Relaxed point defects in Tb3Cu3AlSi2 (Cmc21)

Each is one defect in a periodic cell, named by the atoms that it adds and removes. Nearby atoms may have rearranged, and its site needn't be the most stable one. Unless it was free, the lattice is the bulk crystal's, which may come from another functional.

One Tb vacancy (Al6Cu18Si12Tb17), relaxed in r2SCAN:
53
Lattice="6.3262 3.6276 7.4409 -6.3262 3.6276 7.4409 0 -14.5104 -7.4409" pbc="T T T"
Al 0.054 -12.08 -5.349
Cu 0.083 -4.975 -2.237
Cu 2.203 -8.49 -2.035
Cu -2.084 -8.5 -1.935
Al 0.067 -9.763 -1.766
Tb 0.11 -7.212 -0.052
Tb 2.256 -10.874 -0.021
Tb -4.064 -7.406 0.033
Tb 4.133 -7.315 -0.002
Cu -2.184 -5.276 0.569
Cu -0.127 -2.474 1.247
Cu 0.047 -9.663 1.516
Si -4.19 -4.79 1.73
Cu -4.173 -9.782 1.796
Si 2.073 -1.35 1.791
Cu 4.225 -9.674 1.925
Si -2.019 -8.622 1.871
Si 2.096 -8.504 1.913
Cu 2.168 -6.081 1.867
Si 4.267 -4.856 1.889
Si -2.11 -1.185 1.954
Tb -2.043 -3.689 3.533
Tb -4 -7.206 3.608
Tb 0.011 -7.35 3.679
Tb 4.161 -7.233 3.719
Tb -6.264 -3.739 3.651
Tb 0.106 -0.199 3.697
Tb 2.231 -3.609 3.757
Tb 4.105 -0.089 3.79
Tb -4.194 -0.002 3.753
Cu 0.024 2.351 5.119
Cu -2.073 -1.251 5.419
Cu 4.224 2.416 5.449
Si -2.021 -6.033 5.511
Cu 0.055 -4.89 5.491
Si -4.138 -2.485 5.53
Si -2.071 1.174 5.539
Si 2.104 1.272 5.537
Cu -4.215 2.371 5.52
Si 2.099 -6.085 5.557
Si 4.32 -2.451 5.702
Al 0.072 -2.473 5.812
Cu 2.297 -1.141 5.923
Tb -0.003 -7.218 7.419
Tb -4.109 -0.146 7.393
Tb -0.023 0.124 7.379
Al 3.942 0.764 7.407
Tb -2.158 3.541 7.39
Cu 0.052 -2.397 8.897
Cu -2.133 1.156 9.156
Cu 2.129 1.233 9.197
Al -0.015 2.454 9.436
Al -0.074 4.682 13.268

One Cu vacancy (Al6Cu17Si12Tb18), relaxed in r2SCAN:
53
Lattice="6.3262 3.6276 7.4409 -6.3262 3.6276 7.4409 0 -14.5104 -7.4409" pbc="T T T"
Al 0.023 -12.029 -5.767
Al 0.024 -9.738 -2.1
Cu -2.127 -8.464 -1.794
Cu 2.138 -8.457 -1.795
Cu -0.008 -4.887 -1.455
Tb -2.216 -10.879 -0.053
Tb 2.206 -10.843 -0.027
Tb -0.004 -7.399 -0.007
Tb -4.068 -7.194 0.018
Tb 4.128 -7.225 -0.011
Tb -0.001 -0.083 0.008
Al 0.037 -4.77 1.587
Si -2.055 -8.584 1.799
Si 2.088 -8.482 1.816
Si -4.32 -4.775 1.809
Si 4.224 -4.844 1.809
Si 2.074 -1.253 1.804
Si -2.089 -1.218 1.811
Cu -4.192 -9.694 1.941
Cu 2.103 -6.064 1.915
Cu 4.209 -9.675 1.957
Cu -0.027 -2.401 2.148
Cu 0.022 -9.643 2.194
Tb -4.01 -7.213 3.633
Tb 4.121 -7.275 3.69
Tb -0.032 -7.166 3.726
Tb -2.22 -3.69 3.697
Tb 2.187 -3.67 3.706
Tb 4.119 -0.055 3.702
Tb -4.132 -0.039 3.697
Tb 0.01 0.073 3.714
Al -0.002 -2.478 5.403
Si -2.066 -6.02 5.549
Si 2.075 -6.029 5.524
Si -4.25 -2.405 5.529
Si -2.084 1.224 5.488
Si 2.082 1.258 5.484
Si 4.243 -2.401 5.551
Cu -2.131 -1.214 5.619
Cu -4.212 2.428 5.61
Cu 4.2 2.434 5.642
Cu 2.123 -1.193 5.652
Cu 0.021 -4.87 5.927
Cu 0.003 2.377 5.865
Tb -0.03 -0.066 7.419
Tb -4.095 0.048 7.382
Tb 4.085 0.05 7.413
Al -0.008 2.477 9.097
Cu -2.133 1.198 9.354
Cu 2.122 1.231 9.368
Cu -0.008 -2.366 9.614
Tb -0.019 0.109 11.171
Al -0.009 4.773 12.829

One Al vacancy (Al5Cu18Si12Tb18), relaxed in r2SCAN:
53
Lattice="6.3262 3.6276 7.4409 -6.3262 3.6276 7.4409 0 -14.5104 -7.4409" pbc="T T T"
Al 0 -9.713 -2.088
Cu -2.145 -8.446 -1.752
Cu 2.145 -8.446 -1.752
Cu 0 -4.881 -1.532
Tb -2.187 -10.86 -0.026
Tb 2.187 -10.86 -0.026
Tb 0 -7.323 -0.009
Tb 0 -0.007 0.008
Al 0 -4.791 1.718
Si -2.099 -8.451 1.773
Si 2.099 -8.451 1.773
Si -4.231 -4.877 1.784
Si 4.231 -4.877 1.784
Si -2.056 -1.232 1.79
Si 2.056 -1.232 1.79
Cu -4.126 -9.723 1.918
Cu 4.126 -9.723 1.918
Cu -2.139 -6.063 1.878
Cu 2.139 -6.063 1.878
Cu 0 -9.642 2.11
Cu 0 -2.369 2.231
Tb -4.116 -7.29 3.728
Tb 4.116 -7.29 3.728
Tb 0 -7.234 3.701
Tb -2.224 -3.656 3.702
Tb 2.224 -3.656 3.702
Tb -4.146 -0.034 3.704
Tb 4.146 -0.034 3.704
Tb 0 0.151 3.712
Al 0 -2.424 5.334
Cu 0 -4.872 5.548
Si -2.093 1.22 5.521
Si 2.093 1.22 5.521
Si -2.077 -6.037 5.553
Si 2.077 -6.037 5.553
Si -4.23 -2.404 5.554
Si 4.23 -2.404 5.554
Cu -2.136 -1.198 5.656
Cu 2.136 -1.198 5.656
Cu -4.205 2.424 5.68
Cu 4.205 2.424 5.68
Cu 0 2.375 5.881
Tb -2.096 -3.633 7.426
Tb 2.096 -3.633 7.426
Tb 0 -0.102 7.443
Tb -4.143 0.026 7.426
Tb 4.143 0.026 7.426
Al 0 2.454 9.098
Cu -2.129 1.197 9.373
Cu 2.129 1.197 9.373
Cu 0 -2.298 9.779
Tb 0 0.109 11.184
Al 0 4.789 12.878

One Si vacancy (Al6Cu18Si11Tb18), relaxed in r2SCAN:
53
Lattice="6.3262 3.6276 7.4409 -6.3262 3.6276 7.4409 0 -14.5104 -7.4409" pbc="T T T"
Al 0.012 -12.043 -5.796
Al 0.009 -9.713 -2.123
Cu 2.133 -8.452 -1.836
Cu -2.139 -8.449 -1.784
Cu -0.002 -4.879 -1.519
Tb -2.183 -10.851 -0.044
Tb 2.196 -10.83 -0.035
Tb 0.015 -7.359 -0.013
Tb -4.127 -7.211 -0.011
Tb 4.123 -7.22 -0.019
Tb -0.003 -0.082 -0.007
Al 0.006 -4.77 1.648
Si -2.094 -8.503 1.784
Si 2.082 -8.478 1.815
Si 4.234 -4.835 1.796
Si -2.063 -1.222 1.792
Si 2.085 -1.223 1.788
Cu -4.195 -9.692 1.892
Cu 4.194 -9.677 1.947
Cu -2.04 -6.105 1.91
Cu 2.128 -6.058 1.954
Cu 0.005 -9.634 2.176
Cu 0.006 -2.372 2.178
Tb -4.109 -7.323 3.702
Tb 4.106 -7.302 3.72
Tb 0.001 -7.174 3.731
Tb -2.201 -3.651 3.685
Tb 2.183 -3.66 3.695
Tb -4.128 -0.032 3.707
Tb 4.135 -0.031 3.69
Tb -0.002 0.092 3.718
Al -0.002 -2.465 5.402
Si -2.086 -6.021 5.501
Si 2.08 -6.024 5.531
Si -4.242 -2.408 5.505
Si -2.078 1.215 5.531
Si 4.226 -2.391 5.551
Cu 2.127 -1.199 5.608
Si 2.086 1.212 5.553
Cu -2.128 -1.201 5.667
Cu -4.197 2.425 5.68
Cu 4.195 2.425 5.667
Cu 0 -4.877 5.923
Cu 0.003 2.373 5.914
Tb -4.13 0.025 7.41
Tb 4.134 0.037 7.428
Tb 0.006 -0.097 7.462
Al -0.021 2.459 9.081
Cu -2.143 1.205 9.347
Cu 2.127 1.292 9.355
Cu -0.094 -2.433 9.778
Tb -0.043 0.125 11.179
Al -0.001 4.786 12.841
